Relaxed structures from a DFT study of C on Si's site at the 90° Shockley partial in Si (Fd-3m)

They can include metastable forms and reference structures, such as a clean host or a free molecule. Learned potentials proposed many of the starting structures, and made any amorphous part.

The defect in the dipole's cell (CSi575), relaxed in r2SCAN:
576
Lattice="18.8433 -18.9121 -0.0004 21.0148 18.9121 -0.0003 0 0 15.3992" pbc="T T T"
Si 23.082 -12.991 0.044
Si 18.665 -12.206 0.042
Si 25.255 -12.157 0.035
Si 11.93 -9.849 0.035
Si 18.636 -9.844 -0.002
Si 14.169 -9.048 0.001
Si 9.704 -5.787 0.049
Si 30.717 5.799 0.049
Si 26.254 9.058 0.001
Si 28.493 9.858 0.035
Si 21.746 12.213 0.041
Si 21.005 -16.151 0.105
Si 16.544 -15.361 0.093
Si 16.449 -12.998 0.05
Si 7.472 -6.654 0.054
Si 9.693 -3.37 0.069
Si 5.056 -2.746 0.111
Si 35.349 2.729 0.098
Si 8.648 2.903 0.128
Si 30.724 3.384 0.069
Si 4.338 3.569 0.103
Si 32.949 6.662 0.054
Si 17.332 13.005 0.051
Si 23.962 13 0.05
Si 17.151 15.347 0.057
Si 23.856 15.36 0.095
Si 19.347 16.159 0.069
Si 37.927 -0.397 0.189
Si 2.476 0.403 0.197
Si 35.66 0.36 0.236
Si 4.734 -0.389 0.263
Si 31.404 -0.716 0.454
Si 9.089 0.623 0.534
Si 29.125 -0.65 1.389
Si 11.361 0.633 1.422
Si 15.748 -0.391 1.688
Si 22.426 -0.384 1.748
Si 18.011 0.402 1.749
Si 24.692 0.403 1.684
Si 26.376 -5.926 1.841
Si 26.481 -3.591 1.782
Si 13.15 -3.471 1.824
Si 19.909 -3.536 1.825
Si 28.715 -2.922 1.756
Si 15.454 -2.738 1.818
Si 22.149 -2.733 1.814
Si 24.978 2.75 1.815
Si 18.285 2.753 1.811
Si 11.777 2.916 1.781
Si 27.28 3.476 1.819
Si 13.991 3.605 1.798
Si 20.523 3.553 1.823
Si 14.052 5.946 1.838
Si 15.293 -9.842 1.93
Si 21.948 -9.843 1.916
Si 28.52 -9.795 1.863
Si 17.525 -9.055 1.918
Si 24.145 -9.036 1.905
Si 30.74 -6.784 1.854
Si 17.561 -6.69 1.875
Si 24.168 -6.692 1.863
Si 13.085 -5.852 1.88
Si 19.795 -5.897 1.866
Si 32.856 -3.651 1.938
Si 20.629 5.913 1.864
Si 27.34 5.859 1.878
Si 16.249 6.738 1.851
Si 22.863 6.702 1.874
Si 9.685 6.801 1.859
Si 16.262 9.093 1.883
Si 22.895 9.065 1.917
Si 11.903 9.813 1.863
Si 25.127 9.848 1.931
Si 18.471 9.859 1.914
Si 17.689 -16.146 2.025
Si 19.886 -15.351 2.021
Si 13.089 -13.032 1.98
Si 19.784 -12.994 1.972
Si 15.314 -12.215 1.969
Si 21.982 -12.198 1.963
Si 10.814 -9.025 1.961
Si 10.826 -6.619 1.962
Si 32.919 -5.975 1.968
Si 6.314 -5.886 1.985
Si 6.236 -3.512 2.023
Si 34.985 -2.772 2.037
Si 8.46 -2.647 2.031
Si 31.956 2.626 2.013
Si 5.436 2.77 2.039
Si 34.175 3.501 2.013
Si 7.566 3.662 2.041
Si 7.507 5.994 1.967
Si 29.597 6.629 1.962
Si 29.609 9.034 1.962
Si 18.435 12.21 1.965
Si 25.101 12.22 1.97
Si 20.628 13.007 1.97
Si 20.484 15.36 1.998
Si 22.694 16.15 2.015
Si 1.398 -0.4 2.112
Si 39.003 0.405 2.109
Si 34.625 -0.426 2.211
Si 5.801 0.423 2.213
Si 32.338 0.274 2.343
Si 8.083 -0.308 2.392
Si 12.375 -0.3 3.417
Si 28.085 0.297 3.392
Si 25.782 -0.399 3.575
Si 14.67 0.412 3.587
Si 29.665 -3.757 3.735
Si 16.56 -3.535 3.749
Si 23.232 -3.528 3.734
Si 18.825 -2.745 3.748
Si 25.465 -2.743 3.703
Si 12.023 -2.643 3.74
Si 19.089 -0.392 3.681
Si 21.348 0.411 3.68
Si 28.409 2.643 3.731
Si 14.997 2.757 3.715
Si 21.611 2.762 3.744
Si 23.874 3.548 3.746
Si 17.217 3.557 3.735
Si 10.772 3.76 3.734
Si 18.639 -9.841 3.848
Si 25.225 -9.824 3.836
Si 27.422 -9.05 3.791
Si 20.855 -9.046 3.836
Si 14.199 -6.666 3.809
Si 20.889 -6.686 3.794
Si 27.429 -6.731 3.771
Si 29.648 -6.059 3.772
Si 16.455 -5.899 3.795
Si 23.106 -5.884 3.783
Si 17.315 5.919 3.773
Si 23.971 5.911 3.794
Si 10.778 6.065 3.772
Si 12.997 6.744 3.77
Si 19.536 6.704 3.792
Si 26.226 6.674 3.808
Si 12.999 9.064 3.791
Si 19.565 9.061 3.834
Si 15.193 9.845 3.835
Si 21.78 9.855 3.845
Si 16.551 -15.352 3.944
Si 16.454 -12.992 3.9
Si 23.08 -12.992 3.895
Si 18.669 -12.202 3.891
Si 25.253 -12.158 3.886
Si 11.931 -9.854 3.883
Si 14.169 -9.049 3.851
Si 7.471 -6.655 3.905
Si 9.703 -5.787 3.899
Si 9.69 -3.37 3.92
Si 31.788 -2.892 3.929
Si 30.737 3.364 3.908
Si 30.722 5.784 3.893
Si 32.951 6.656 3.9
Si 26.253 9.056 3.851
Si 28.493 9.856 3.886
Si 15.164 12.176 3.891
Si 21.746 12.215 3.889
Si 17.339 12.998 3.899
Si 23.961 13 3.899
Si 23.846 15.359 3.937
Si 21.002 -16.153 3.954
Si 5.048 -2.748 3.956
Si 37.943 -0.395 4.046
Si 2.471 0.401 4.045
Si 35.356 2.751 3.957
Si 8.646 2.898 3.978
Si 4.335 3.567 3.953
Si 17.234 15.347 3.955
Si 19.406 16.159 3.953
Si 4.73 -0.392 4.112
Si 35.689 0.398 4.109
Si 31.342 -0.621 4.36
Si 9.087 0.619 4.385
Si 29.079 -0.622 5.265
Si 11.359 0.631 5.273
Si 15.747 -0.389 5.537
Si 24.699 0.4 5.529
Si 28.67 -2.901 5.637
Si 22.432 -0.384 5.595
Si 18.009 0.408 5.598
Si 11.776 2.913 5.633
Si 13.99 3.601 5.65
Si 28.519 -9.797 5.714
Si 30.739 -6.787 5.712
Si 17.564 -6.688 5.724
Si 24.171 -6.691 5.714
Si 13.084 -5.853 5.729
Si 19.798 -5.896 5.715
Si 26.378 -5.923 5.692
Si 26.454 -3.585 5.651
Si 13.149 -3.471 5.673
Si 19.923 -3.536 5.674
Si 15.452 -2.736 5.666
Si 22.169 -2.734 5.662
Si 24.981 2.747 5.663
Si 18.282 2.762 5.661
Si 27.283 3.473 5.666
Si 20.522 3.555 5.672
Si 14.051 5.939 5.691
Si 20.627 5.914 5.714
Si 27.342 5.856 5.726
Si 16.255 6.713 5.713
Si 22.861 6.703 5.723
Si 9.684 6.799 5.709
Si 11.903 9.81 5.715
Si 13.091 -13.023 5.834
Si 19.784 -12.994 5.823
Si 15.318 -12.212 5.82
Si 21.982 -12.197 5.814
Si 15.295 -9.839 5.781
Si 21.947 -9.842 5.767
Si 17.527 -9.053 5.768
Si 10.814 -9.03 5.81
Si 24.144 -9.035 5.756
Si 10.826 -6.622 5.811
Si 32.914 -5.974 5.82
Si 6.311 -5.885 5.835
Si 7.505 5.992 5.817
Si 29.601 6.617 5.81
Si 29.611 9.026 5.81
Si 16.276 9.055 5.757
Si 22.891 9.067 5.767
Si 25.125 9.849 5.78
Si 18.475 9.853 5.767
Si 18.439 12.205 5.815
Si 25.098 12.221 5.82
Si 20.634 13.003 5.824
Si 17.69 -16.144 5.879
Si 19.888 -15.35 5.872
Si 32.856 -3.644 5.889
Si 6.225 -3.513 5.874
Si 34.985 -2.763 5.889
Si 8.453 -2.649 5.881
Si 31.961 2.647 5.877
Si 5.434 2.768 5.889
Si 34.18 3.516 5.872
Si 7.564 3.66 5.891
Si 20.523 15.358 5.872
Si 22.719 16.151 5.879
Si 1.405 -0.4 5.967
Si 39.012 0.408 5.966
Si 34.626 -0.417 6.057
Si 5.797 0.421 6.063
Si 8.08 -0.31 6.243
Si 32.348 0.309 6.224
Si 12.375 -0.301 7.268
Si 28.06 0.308 7.262
Si 25.768 -0.396 7.436
Si 14.671 0.411 7.439
Si 19.091 -0.391 7.527
Si 21.351 0.411 7.527
Si 27.423 -9.047 7.641
Si 20.89 -6.686 7.645
Si 27.43 -6.727 7.623
Si 29.649 -6.052 7.628
Si 16.454 -5.899 7.643
Si 23.108 -5.883 7.634
Si 29.668 -3.748 7.597
Si 16.559 -3.535 7.595
Si 23.235 -3.527 7.599
Si 18.824 -2.744 7.59
Si 25.468 -2.741 7.582
Si 12.023 -2.643 7.589
Si 28.404 2.649 7.587
Si 14.997 2.757 7.568
Si 21.612 2.762 7.592
Si 23.875 3.547 7.593
Si 17.217 3.556 7.594
Si 10.772 3.76 7.584
Si 17.316 5.917 7.642
Si 23.971 5.911 7.641
Si 10.778 6.065 7.622
Si 12.997 6.744 7.621
Si 19.536 6.703 7.646
Si 13 9.064 7.643
Si 23.081 -12.991 7.745
Si 18.669 -12.202 7.742
Si 25.254 -12.157 7.736
Si 11.93 -9.854 7.735
Si 18.639 -9.841 7.698
Si 25.226 -9.823 7.686
Si 14.168 -9.049 7.701
Si 20.855 -9.045 7.687
Si 14.199 -6.667 7.658
Si 9.703 -5.787 7.748
Si 26.226 6.674 7.655
Si 19.565 9.061 7.69
Si 26.253 9.056 7.699
Si 15.194 9.845 7.688
Si 21.779 9.854 7.7
Si 28.493 9.856 7.732
Si 15.165 12.177 7.74
Si 21.744 12.215 7.746
Si 17.34 12.998 7.744
Si 21.002 -16.153 7.807
Si 16.551 -15.353 7.797
Si 16.454 -12.992 7.751
Si 7.471 -6.655 7.753
Si 9.69 -3.37 7.768
Si 5.047 -2.749 7.817
Si 35.355 2.75 7.813
Si 8.646 2.899 7.828
Si 30.734 3.359 7.774
Si 4.336 3.568 7.804
Si 30.721 5.782 7.75
Si 32.949 6.655 7.755
Si 23.96 12.999 7.753
Si 17.236 15.347 7.802
Si 23.844 15.359 7.806
Si 19.408 16.159 7.808
Si 31.79 -2.896 7.878
Si 37.941 -0.396 7.897
Si 2.472 0.401 7.901
Si 4.73 -0.392 7.966
Si 35.686 0.395 7.962
Si 31.345 -0.614 8.221
Si 9.088 0.62 8.234
Si 29.083 -0.613 9.118
Si 11.36 0.632 9.123
Si 15.749 -0.391 9.387
Si 22.426 -0.383 9.448
Si 18.013 0.401 9.448
Si 24.691 0.405 9.387
Si 26.381 -5.915 9.543
Si 26.494 -3.578 9.525
Si 13.15 -3.471 9.521
Si 19.908 -3.536 9.521
Si 28.729 -2.896 9.528
Si 15.454 -2.738 9.514
Si 22.147 -2.732 9.51
Si 18.286 2.752 9.511
Si 24.977 2.751 9.514
Si 11.776 2.915 9.483
Si 27.278 3.48 9.519
Si 13.99 3.604 9.501
Si 20.524 3.553 9.522
Si 14.052 5.945 9.544
Si 15.292 -9.843 9.63
Si 21.95 -9.84 9.617
Si 28.521 -9.794 9.564
Si 17.524 -9.056 9.617
Si 24.148 -9.032 9.607
Si 30.743 -6.783 9.566
Si 17.56 -6.691 9.573
Si 24.173 -6.687 9.564
Si 13.085 -5.852 9.578
Si 19.794 -5.897 9.563
Si 20.63 5.912 9.564
Si 27.339 5.861 9.577
Si 16.249 6.736 9.575
Si 22.864 6.701 9.573
Si 9.686 6.802 9.559
Si 16.262 9.09 9.63
Si 22.895 9.065 9.618
Si 11.904 9.814 9.566
Si 25.127 9.847 9.63
Si 18.47 9.859 9.621
Si 17.689 -16.146 9.731
Si 19.887 -15.35 9.724
Si 13.087 -13.034 9.686
Si 19.785 -12.993 9.673
Si 15.313 -12.217 9.67
Si 21.983 -12.196 9.664
Si 10.814 -9.025 9.659
Si 10.826 -6.619 9.66
Si 32.921 -5.974 9.676
Si 6.314 -5.886 9.684
Si 6.236 -3.513 9.724
Si 34.986 -2.778 9.741
Si 8.46 -2.647 9.731
Si 31.956 2.617 9.746
Si 5.437 2.77 9.739
Si 34.174 3.498 9.73
Si 7.566 3.663 9.741
Si 7.507 5.994 9.667
Si 29.596 6.628 9.657
Si 29.609 9.034 9.658
Si 18.432 12.209 9.667
Si 25.101 12.219 9.67
Si 20.626 13.006 9.678
Si 20.482 15.359 9.749
Si 22.691 16.149 9.744
Si 32.858 -3.653 9.843
Si 1.398 -0.4 9.821
Si 39.004 0.405 9.821
Si 34.627 -0.433 9.908
Si 5.801 0.423 9.913
Si 8.083 -0.309 10.094
Si 32.343 0.263 10.106
Si 12.376 -0.301 11.117
Si 28.07 0.313 11.116
Si 25.771 -0.394 11.289
Si 14.672 0.41 11.287
Si 16.557 -3.535 11.446
Si 23.212 -3.527 11.438
Si 18.821 -2.746 11.443
Si 25.436 -2.737 11.416
Si 12.025 -2.644 11.439
Si 19.09 -0.394 11.38
Si 21.349 0.411 11.38
Si 28.399 2.656 11.44
Si 14.999 2.755 11.416
Si 21.612 2.762 11.443
Si 17.219 3.55 11.44
Si 23.874 3.548 11.446
Si 10.774 3.766 11.434
Si 18.636 -9.844 11.547
Si 25.23 -9.821 11.537
Si 20.851 -9.048 11.536
Si 27.427 -9.043 11.492
Si 14.199 -6.666 11.508
Si 20.885 -6.688 11.493
Si 27.427 -6.725 11.472
Si 29.645 -6.05 11.479
Si 16.454 -5.899 11.493
Si 23.1 -5.884 11.482
Si 29.757 -3.752 11.496
Si 17.32 5.909 11.484
Si 23.971 5.912 11.493
Si 10.782 6.072 11.473
Si 19.537 6.704 11.494
Si 26.226 6.675 11.507
Si 12.999 6.753 11.474
Si 13.003 9.075 11.495
Si 19.567 9.062 11.538
Si 21.782 9.853 11.548
Si 16.545 -15.36 11.648
Si 16.449 -12.998 11.601
Si 23.083 -12.989 11.596
Si 18.665 -12.206 11.591
Si 25.257 -12.154 11.586
Si 11.929 -9.849 11.583
Si 14.169 -9.048 11.55
Si 7.472 -6.654 11.603
Si 9.704 -5.787 11.598
Si 9.693 -3.37 11.618
Si 30.723 3.383 11.615
Si 30.717 5.798 11.594
Si 32.948 6.662 11.601
Si 26.254 9.057 11.55
Si 15.175 9.901 11.569
Si 28.493 9.858 11.583
Si 21.746 12.213 11.593
Si 15.129 12.258 11.646
Si 17.328 13.003 11.595
Si 23.962 12.999 11.602
Si 23.856 15.36 11.648
Si 21.006 -16.151 11.656
Si 5.056 -2.746 11.662
Si 2.475 0.404 11.748
Si 35.35 2.73 11.671
Si 8.648 2.902 11.678
Si 4.339 3.57 11.654
Si 17.142 15.342 11.707
Si 19.34 16.155 11.695
Si 4.734 -0.389 11.815
Si 37.929 -0.396 11.754
Si 35.667 0.365 11.828
Si 31.938 -3.002 11.969
Si 31.375 -0.7 12.119
Si 9.089 0.623 12.084
Si 29.084 -0.647 12.961
Si 11.361 0.632 12.972
Si 15.748 -0.391 13.237
Si 24.694 0.405 13.239
Si 26.428 -3.595 13.347
Si 28.64 -2.919 13.331
Si 22.428 -0.384 13.299
Si 18.011 0.402 13.298
Si 11.776 2.915 13.332
Si 13.991 3.601 13.349
Si 28.549 -9.757 13.413
Si 17.561 -6.689 13.424
Si 24.16 -6.696 13.412
Si 30.79 -6.702 13.411
Si 13.085 -5.852 13.429
Si 19.795 -5.897 13.414
Si 26.364 -5.93 13.39
Si 13.15 -3.471 13.372
Si 19.909 -3.537 13.373
Si 15.453 -2.738 13.366
Si 22.149 -2.733 13.362
Si 18.286 2.753 13.361
Si 24.977 2.751 13.365
Si 27.276 3.481 13.372
Si 20.524 3.553 13.372
Si 14.052 5.94 13.39
Si 20.63 5.913 13.414
Si 27.339 5.862 13.428
Si 16.254 6.719 13.413
Si 22.864 6.702 13.423
Si 9.701 6.829 13.408
Si 11.941 9.873 13.414
Si 13.091 -13.016 13.533
Si 19.782 -12.995 13.522
Si 15.317 -12.21 13.519
Si 21.98 -12.198 13.513
Si 15.294 -9.838 13.48
Si 21.944 -9.844 13.466
Si 17.526 -9.053 13.467
Si 10.814 -9.026 13.51
Si 24.14 -9.039 13.455
Si 10.827 -6.62 13.511
Si 6.314 -5.885 13.534
Si 32.899 -5.641 13.534
Si 7.52 6.011 13.516
Si 29.596 6.628 13.509
Si 29.609 9.034 13.509
Si 16.272 9.067 13.456
Si 22.896 9.065 13.467
Si 25.128 9.848 13.48
Si 18.472 9.861 13.467
Si 18.429 12.214 13.515
Si 25.102 12.22 13.52
Si 20.628 13.003 13.523
Si 17.692 -16.145 13.578
Si 19.889 -15.35 13.572
C 32.851 -3.661 13.594
Si 6.237 -3.512 13.573
Si 34.65 -2.896 13.597
Si 8.461 -2.647 13.58
Si 31.949 2.68 13.576
Si 5.443 2.777 13.589
Si 34.175 3.524 13.571
Si 7.573 3.674 13.59
Si 20.515 15.358 13.572
Si 22.714 16.153 13.578
Si 1.403 -0.398 13.666
Si 39.009 0.407 13.665
Si 34.554 -0.485 13.752
Si 5.804 0.427 13.762
Si 8.085 -0.308 13.943
Si 32.331 0.356 13.931
Si 12.376 -0.301 14.967
Si 28.081 0.3 14.958
Si 25.777 -0.398 15.137
Si 14.671 0.41 15.137
Si 29.711 -3.765 15.237
Si 31.909 -3.027 15.249
Si 19.089 -0.394 15.23
Si 21.347 0.411 15.229
Si 27.423 -9.05 15.338
Si 20.885 -6.688 15.344
Si 27.419 -6.734 15.318
Si 29.635 -6.062 15.316
Si 16.454 -5.899 15.344
Si 23.101 -5.885 15.334
Si 16.557 -3.535 15.297
Si 23.214 -3.528 15.292
Si 18.821 -2.746 15.294
Si 25.44 -2.74 15.267
Si 12.025 -2.643 15.29
Si 28.403 2.648 15.285
Si 14.998 2.755 15.266
Si 21.611 2.762 15.293
Si 23.873 3.549 15.297
Si 17.219 3.55 15.289
Si 10.774 3.766 15.282
Si 17.32 5.909 15.331
Si 23.971 5.912 15.343
Si 10.782 6.072 15.32
Si 19.537 6.704 15.343
Si 12.999 6.753 15.316
Si 13.001 9.075 15.337
Si 25.226 -9.825 15.383
Si 20.851 -9.048 15.387
Si 14.199 -6.665 15.359
Si 26.226 6.676 15.358
Si 19.567 9.062 15.385
Si 15.174 9.903 15.354
Si 21.782 9.853 15.397
Si 15.134 12.26 15.392
